Relaxed structures from a DFT study of interstitial C in ScAl7N8 (Cm)

They can include metastable forms and reference structures, such as a clean host or a free molecule. Learned potentials proposed many of the starting structures, and made any amorphous part.

A periodic cell (Al28CN32Sc4, charge -4), relaxed in DD-RSH-CAM:
65
Lattice="-5.0116 6.3218 5.4805 5.0116 6.3218 -5.4805 -5.0257 6.3218 -5.484" pbc="T T T"
Al 0.028 11.056 -8.301
N -0.455 9.485 -7.525
Al 2.406 9.498 -7.406
Al -2.41 12.608 -7.307
N -0.502 12.636 -7.295
Al -2.578 9.375 -7.198
N -4.039 8.389 -6.071
Sc -4.851 6.546 -5.515
Sc -0.135 9.541 -5.513
N 2.089 9.472 -5.518
N -2.895 12.655 -5.485
Al -4.949 15.843 -5.524
N -3.001 15.788 -5.499
N -2.157 9.718 -5.411
Al -2.547 8 -4.815
N -5.467 14.281 -4.67
N -5.561 17.345 -4.584
N -0.463 7.763 -4.543
Al 2.347 7.848 -4.516
N -5.632 10.933 -4.539
Al -2.203 11.216 -4.503
Al -2.42 14.218 -4.547
N -0.314 11.317 -4.431
N -5.901 7.896 -4.35
N -3.095 7.938 -2.866
Al 0.018 4.744 -2.777
N -3.104 4.775 -2.838
Al -5.022 7.908 -2.765
Al 0.018 7.877 -2.777
Al -4.942 11.002 -2.807
N -3.029 11.076 -2.788
Al -5.037 14.22 -2.83
N -3.107 14.196 -2.782
N 1.945 4.743 -2.721
N 1.891 7.856 -2.653
Al 0.128 11.154 -2.691
N -0.771 3.27 -1.977
Al -2.499 6.337 -1.983
N -0.624 6.325 -1.988
Al -2.402 9.498 -1.95
Al -7.478 9.445 -1.856
N -5.587 9.472 -1.924
N -0.496 9.503 -1.903
Al -7.364 12.612 -1.898
N -5.447 12.579 -1.903
N -0.643 12.64 -1.889
Al -2.505 12.651 -1.837
Al -0.448 3.001 -0.06
Sc 0.065 6.237 -0.075
N -2.953 6.332 -0.14
N -2.855 9.492 -0.127
N -7.764 12.515 -0.064
Al -4.87 6.414 0.035
Sc -4.914 9.448 0.006
Al -5.012 12.602 -0.03
N -3.088 12.585 -0.015
Al -2.33 7.909 0.792
Al -2.509 4.743 0.905
Al -7.406 11.032 0.891
Al -2.405 11.039 0.909
N -5.532 11.1 0.941
N -5.572 7.853 0.99
C -2.891 7.836 2.576
N -2.999 4.683 2.75
Al -4.826 7.958 2.975

A periodic cell (Al28CN32Sc4), relaxed in DD-RSH-CAM:
65
Lattice="-5.0116 6.3218 5.4805 5.0116 6.3218 -5.4805 -5.0257 6.3218 -5.484" pbc="T T T"
Al -0.019 11.057 -8.231
Al -2.531 15.806 -7.632
N -0.636 9.49 -7.42
Al -2.518 9.49 -7.323
Al -2.454 12.672 -7.325
N -0.554 12.664 -7.318
C -3.402 15.798 -5.895
Al 0.032 6.36 -5.478
Al -5.024 9.489 -5.483
N -3.076 9.492 -5.486
Sc -0.007 9.491 -5.5
N 2.059 9.49 -5.512
N -2.953 12.694 -5.478
Al -2.502 7.91 -4.568
Al 2.543 7.894 -4.619
Al -2.501 11.073 -4.568
N -0.63 7.835 -4.54
N -5.616 7.981 -4.546
N -5.617 10.998 -4.545
N -0.629 11.147 -4.539
N -5.725 14.296 -4.478
N -5.719 17.322 -4.481
Al -2.321 14.073 -4.37
N 1.897 7.845 -2.847
Al -5.019 7.919 -2.775
N -3.127 7.912 -2.765
Al -0.026 7.897 -2.779
Al -5.02 11.059 -2.775
N -3.128 11.069 -2.766
Al -0.026 11.083 -2.778
Al -5.033 14.244 -2.75
N -3.113 4.779 -2.685
Al 0.054 4.79 -2.691
N 1.934 4.765 -2.684
N -3.114 14.204 -2.688
N -5.672 9.489 -2.01
Al -2.459 3.169 -1.858
N -0.546 3.169 -1.851
N -0.648 6.353 -1.92
Al -2.548 9.49 -1.873
N -0.67 9.49 -1.919
N -0.649 12.628 -1.922
Al -2.537 6.367 -1.827
Al -7.467 12.629 -1.842
N -5.566 12.637 -1.837
Al -2.537 12.614 -1.831
Al -4.981 6.301 0.002
N -3.059 6.333 -0.018
Sc -0.006 6.374 0.004
Sc -5.192 9.493 0.001
N -3.01 9.49 -0.018
Al -0.337 9.485 -0.016
N -7.965 12.612 0.004
N -3.056 12.645 -0.021
Sc -0.007 12.604 0.002
N -7.367 9.498 0.41
Al -2.47 4.762 0.865
N -5.483 7.739 1.033
Al -2.575 7.911 0.954
Al -2.572 11.068 0.953
N -5.482 11.246 1.035
Al -7.332 11.236 1.112
N -3.114 4.807 2.642
Al -4.959 7.87 2.79
N -3.08 7.893 2.798
